Relaxed structures: P-62m SrP(10-10) on P63/mmc MoSe2(0001)

2 cells of SrP(10-10) on 10 of MoSe2(0001), with [0001] along [1-100]; the film is strained by +2.7% and −4.9% in the plane and +0.7% along its normal. The learned potential PET-MAD placed the film on the substrate, for up to three pairs of terminations. DFT then relaxed up to 6 Å on each side of the interface, with the rest of the substrate held and the rest of the film rigid, and the same atoms of each slab alone.

The interface (40 Mo, 48 P, 80 Se and 48 Sr atoms), relaxed in r2SCAN+rVV10:
216
Lattice="0 5.733 0 -16.5498 0 0 0 0 64.8" pbc="T T F"
Se -14.89 0.955 6.529
Se -11.58 0.955 6.529
Se -8.27 0.955 6.529
Se -4.96 0.955 6.529
Se -1.65 0.955 6.529
Se -16.545 3.822 6.529
Se -13.235 3.822 6.529
Se -9.925 3.822 6.529
Se -6.615 3.822 6.529
Se -3.305 3.822 6.529
Mo -16.547 1.91 8.184
Mo -13.237 1.91 8.184
Mo -9.927 1.91 8.184
Mo -6.617 1.91 8.184
Mo -3.307 1.91 8.184
Mo -14.892 4.777 8.184
Mo -11.582 4.777 8.184
Mo -8.272 4.777 8.184
Mo -4.962 4.777 8.184
Mo -1.652 4.777 8.184
Se -14.892 0.954 9.833
Se -11.582 0.954 9.833
Se -8.273 0.954 9.833
Se -4.963 0.954 9.833
Se -1.653 0.954 9.833
Se -16.547 3.821 9.833
Se -13.237 3.821 9.833
Se -9.928 3.821 9.833
Se -6.617 3.821 9.833
Se -3.308 3.821 9.833
Se -13.24 1.911 13.118
Se -9.93 1.911 13.118
Se -6.62 1.911 13.118
Se -3.31 1.911 13.118
Se 0 1.911 13.118
Se -14.895 4.777 13.118
Se -11.585 4.777 13.118
Se -8.275 4.777 13.118
Se -4.965 4.777 13.118
Se -1.655 4.777 13.118
Mo -14.895 0.956 14.777
Mo -11.585 0.956 14.777
Mo -8.275 0.956 14.777
Mo -4.965 0.956 14.777
Mo -1.655 0.956 14.777
Mo -13.24 3.822 14.777
Mo -9.93 3.822 14.777
Mo -6.62 3.822 14.777
Mo -3.31 3.822 14.777
Mo 0 3.822 14.777
Se -13.24 1.911 16.436
Se -9.93 1.911 16.436
Se -6.62 1.911 16.436
Se -3.31 1.911 16.436
Se 0 1.911 16.436
Se -14.895 4.777 16.436
Se -11.585 4.777 16.436
Se -8.275 4.777 16.436
Se -4.965 4.777 16.436
Se -1.655 4.777 16.436
Se -14.895 0.956 19.68
Se -11.585 0.956 19.68
Se -8.275 0.956 19.68
Se -4.965 0.956 19.68
Se -1.655 0.956 19.68
Se -13.24 3.822 19.68
Se -9.93 3.822 19.68
Se -6.62 3.822 19.68
Se -3.31 3.822 19.68
Se 0 3.822 19.68
Mo -13.24 1.911 21.34
Mo -9.93 1.911 21.34
Mo -6.62 1.911 21.34
Mo -3.31 1.911 21.34
Mo 0 1.911 21.34
Mo -14.895 4.777 21.34
Mo -11.585 4.777 21.34
Mo -8.275 4.777 21.34
Mo -4.965 4.777 21.34
Mo -1.655 4.777 21.34
Se -14.895 0.956 22.999
Se -11.585 0.956 22.999
Se -8.275 0.956 22.999
Se -4.965 0.956 22.999
Se -1.655 0.956 22.999
Se -13.24 3.822 22.999
Se -9.93 3.822 22.999
Se -6.62 3.822 22.999
Se -3.31 3.822 22.999
Se 0 3.822 22.999
Se -13.257 1.913 26.208
Se -9.925 1.915 26.182
Se -6.597 1.909 26.242
Se -14.922 4.778 26.212
Se -11.591 4.778 26.18
Se -8.264 4.777 26.206
Se -3.31 1.897 26.268
Se -0.025 1.908 26.258
Se -4.947 4.778 26.252
Se -1.663 4.767 26.273
Mo -11.57 0.951 27.845
Mo -13.249 3.849 27.848
Mo -9.942 3.821 27.85
Mo -14.902 0.94 27.883
Mo -4.961 0.937 27.924
Mo -1.666 0.942 27.936
Mo -8.294 0.958 27.858
Mo -16.533 3.823 27.91
Mo -6.618 3.837 27.884
Mo -3.319 3.806 27.936
Se -13.214 1.937 29.485
Se -9.947 1.912 29.521
Se -11.588 4.784 29.505
Se -8.297 4.794 29.512
Se -16.529 1.896 29.585
Se -6.67 1.925 29.556
Se -3.31 1.889 29.593
Se -4.985 4.748 29.6
Se -14.863 4.782 29.58
Se -1.652 4.76 29.583
Sr -13.5 0.787 32.339
Sr -5.188 0.898 32.258
Sr -0.111 3.763 32.367
Sr -8.392 3.647 32.472
P -11.162 2.627 32.653
P -2.812 2.711 32.714
P -11.07 4.803 32.735
P -2.847 4.877 32.694
P -15.286 1.973 34.626
P -7.005 5.455 34.625
P -6.994 1.962 34.66
P -15.297 5.456 34.657
Sr -9.895 0.857 34.797
Sr -1.618 0.874 34.793
Sr -12.802 3.711 34.883
Sr -4.525 3.74 34.884
Sr -8.307 3.715 36.895
Sr -0.036 3.711 36.892
P -11.17 2.566 37.107
P -2.895 2.566 37.107
P -11.12 4.864 37.11
P -2.845 4.864 37.11
Sr -13.815 0.849 37.263
Sr -5.54 0.849 37.263
Sr -9.678 0.849 39.295
Sr -1.403 0.849 39.295
P -15.257 4.866 39.449
P -6.982 4.866 39.449
P -15.306 2.568 39.454
P -7.031 2.568 39.454
Sr -12.443 3.71 39.612
Sr -4.168 3.71 39.612
Sr -14.072 0.868 41.793
Sr -5.797 0.868 41.793
P -11.109 1.981 41.792
P -2.834 1.981 41.792
Sr -8.581 3.743 41.793
Sr -0.306 3.743 41.793
P -11.184 5.463 41.794
P -2.909 5.463 41.794
Sr -12.443 3.711 43.975
Sr -4.168 3.711 43.975
P -15.307 2.566 44.133
P -7.032 2.566 44.133
P -15.257 4.864 44.136
P -6.982 4.864 44.136
Sr -9.677 0.849 44.288
Sr -1.403 0.849 44.288
Sr -13.815 0.849 46.321
Sr -5.54 0.849 46.321
P -11.169 2.568 46.48
P -2.894 2.568 46.48
P -11.12 4.866 46.475
P -2.845 4.866 46.475
Sr -8.305 3.71 46.638
Sr -0.03 3.71 46.638
Sr -9.934 0.868 48.819
Sr -1.659 0.868 48.819
P -15.247 1.981 48.818
P -6.972 1.981 48.818
Sr -12.718 3.743 48.819
Sr -4.443 3.743 48.819
P -15.321 5.463 48.82
P -7.046 5.463 48.82
Sr -8.306 3.711 51.001
Sr -0.031 3.711 51.001
P -11.17 2.566 51.159
P -2.895 2.566 51.159
P -11.12 4.864 51.162
P -2.845 4.864 51.162
Sr -13.815 0.849 51.314
Sr -5.54 0.849 51.314
Sr -9.678 0.849 53.347
Sr -1.403 0.849 53.347
P -15.306 2.568 53.506
P -7.031 2.568 53.506
P -15.257 4.866 53.501
P -6.982 4.866 53.501
Sr -12.443 3.71 53.664
Sr -4.168 3.71 53.664
Sr -14.08 0.855 55.839
Sr -5.805 0.855 55.839
Sr -8.609 3.724 55.775
Sr -0.334 3.724 55.775
P -11.15 1.978 55.943
P -2.875 1.978 55.943
P -11.15 5.458 55.945
P -2.875 5.458 55.945
P -15.292 2.616 58.047
P -7.017 2.616 58.047
Sr -12.602 3.719 58.046
Sr -4.327 3.719 58.046
P -15.29 4.832 58.038
P -7.015 4.832 58.038
Sr -9.324 0.855 58.276
Sr -1.049 0.855 58.276

The strained slab of P-62m SrP(10-10) alone (48 P and 48 Sr atoms), relaxed in r2SCAN+rVV10:
96
Lattice="0 5.733 0 -16.5498 0 0 0 0 40.32" pbc="T T F"
Sr -13.501 0.84 7.197
Sr -5.226 0.84 7.197
P -11.18 2.595 7.425
P -2.905 2.596 7.425
Sr -8.492 3.704 7.434
Sr -0.217 3.705 7.434
P -11.182 4.815 7.417
P -2.907 4.815 7.417
P -15.313 1.959 9.521
P -7.038 1.959 9.521
P -15.313 5.447 9.524
P -7.038 5.447 9.524
Sr -9.973 0.836 9.623
Sr -1.698 0.836 9.623
Sr -12.78 3.708 9.693
Sr -4.505 3.708 9.693
Sr -8.332 3.696 11.773
Sr -0.058 3.696 11.773
P -11.194 2.548 11.966
P -2.919 2.548 11.966
P -11.144 4.846 11.968
P -2.869 4.846 11.968
Sr -13.839 0.831 12.121
Sr -5.564 0.831 12.121
Sr -9.702 0.831 14.153
Sr -1.427 0.831 14.153
P -15.33 2.551 14.312
P -7.055 2.551 14.312
P -15.281 4.849 14.307
P -7.006 4.849 14.307
Sr -12.467 3.692 14.47
Sr -4.192 3.692 14.47
Sr -14.096 0.85 16.651
Sr -5.821 0.85 16.651
P -11.133 1.963 16.65
P -2.858 1.963 16.65
Sr -8.604 3.725 16.652
Sr -0.33 3.725 16.652
P -11.208 5.445 16.652
P -2.933 5.445 16.652
Sr -12.467 3.693 18.834
Sr -4.192 3.693 18.834
P -15.331 2.548 18.991
P -7.056 2.548 18.991
P -15.281 4.846 18.994
P -7.006 4.846 18.994
Sr -9.701 0.831 19.147
Sr -1.427 0.831 19.147
Sr -13.839 0.831 21.179
Sr -5.564 0.831 21.179
P -11.193 2.551 21.338
P -2.918 2.551 21.338
P -11.144 4.849 21.333
P -2.869 4.849 21.333
Sr -8.329 3.692 21.496
Sr -0.054 3.692 21.496
Sr -9.958 0.85 23.677
Sr -1.683 0.85 23.677
P -15.271 1.963 23.676
P -6.996 1.963 23.676
Sr -12.742 3.725 23.678
Sr -4.467 3.725 23.678
P -15.345 5.445 23.678
P -7.07 5.445 23.678
Sr -8.329 3.693 25.86
Sr -0.055 3.693 25.86
P -11.194 2.548 26.017
P -2.919 2.548 26.017
P -11.144 4.846 26.02
P -2.869 4.846 26.02
Sr -13.839 0.831 26.173
Sr -5.564 0.831 26.173
Sr -9.702 0.831 28.205
Sr -1.427 0.831 28.205
P -15.33 2.551 28.364
P -7.055 2.551 28.364
P -15.281 4.849 28.359
P -7.006 4.849 28.359
Sr -12.467 3.692 28.522
Sr -4.192 3.692 28.522
Sr -8.633 3.706 30.633
Sr -0.358 3.706 30.633
Sr -14.104 0.837 30.697
Sr -5.829 0.837 30.697
P -11.174 1.96 30.801
P -2.899 1.96 30.801
P -11.174 5.44 30.803
P -2.899 5.44 30.803
P -15.316 2.599 32.905
P -7.041 2.599 32.905
Sr -12.626 3.701 32.904
Sr -4.351 3.701 32.904
P -15.314 4.814 32.896
P -7.039 4.814 32.896
Sr -9.348 0.838 33.134
Sr -1.073 0.838 33.134
